Relaxed structures from a DFT study of one Co atom on free-standing graphene with a single C vacancy, at 6% biaxial tension

They can include metastable forms and reference structures, such as a clean host or a free molecule. Learned potentials proposed many of the starting structures, and made any amorphous part.

A slab (C71Co, net moment 3 μB), relaxed in r2SCAN+rVV10:
72
Lattice="15.6122 0 0 -7.8061 13.5206 0 0 0 14" pbc="T T F"
C 7.805 -0.001 0.001
C 2.626 1.517 0.019
C 5.217 1.501 0.003
C 7.805 1.501 0.001
C 10.393 1.501 0.003
C 12.984 1.517 0.019
C -1.316 2.321 0.026
C 1.314 2.321 0.026
C 3.906 2.256 0.007
C 6.506 2.254 0.002
C 9.103 2.253 0.002
C 11.703 2.256 0.007
C -1.316 3.806 0.007
C 1.314 3.806 0.007
C 3.907 3.769 0.003
C 6.506 3.757 0.002
C 9.104 3.757 0.002
C 11.702 3.769 0.003
C -2.615 4.534 0.002
C -0.001 4.541 0.006
C 2.612 4.534 0.002
C 5.204 4.51 0.002
C 7.805 4.507 0.002
C 10.406 4.51 0.002
C -2.607 6.023 0.001
C -0.001 6.03 0.001
C 2.604 6.023 0.001
C 5.202 6.01 0.001
C 7.805 6.007 0.002
C 10.408 6.01 0.001
C -3.903 6.761 0.001
C -1.302 6.772 0
C 1.3 6.772 0
C 3.9 6.761 0.001
C 6.502 6.758 0.002
C 9.107 6.758 0.002
C -3.894 8.253 0.001
C -1.299 8.265 0
C 1.296 8.265 0
C 3.892 8.253 0.001
C 6.495 8.251 0.003
C 9.114 8.251 0.003
C -5.188 8.991 0.002
C -2.594 9.008 0
C -0.001 9.014 0
C 2.591 9.008 0
C 5.185 8.99 0.002
C 7.805 9.009 0.007
C -5.169 10.479 0.007
C -2.586 10.506 0.001
C -0.001 10.512 0
C 2.583 10.506 0.001
C 5.166 10.479 0.007
C 7.805 10.487 0.019
C -6.456 11.222 0.026
C 6.453 11.222 0.026
C -3.875 11.25 0.006
C -1.293 11.262 0
C 1.29 11.262 0
C 3.872 11.25 0.006
C -3.854 12.757 0.007
C -1.289 12.766 0.001
C 1.286 12.766 0.001
C 3.852 12.756 0.007
C -5.14 13.499 0.026
C -2.574 13.517 0.002
C 2.572 13.517 0.002
C 5.138 13.499 0.026
C -0.001 1.684 0.077
C -6.349 12.679 0.078
C 6.346 12.678 0.077
Co 15.61 0 0.735
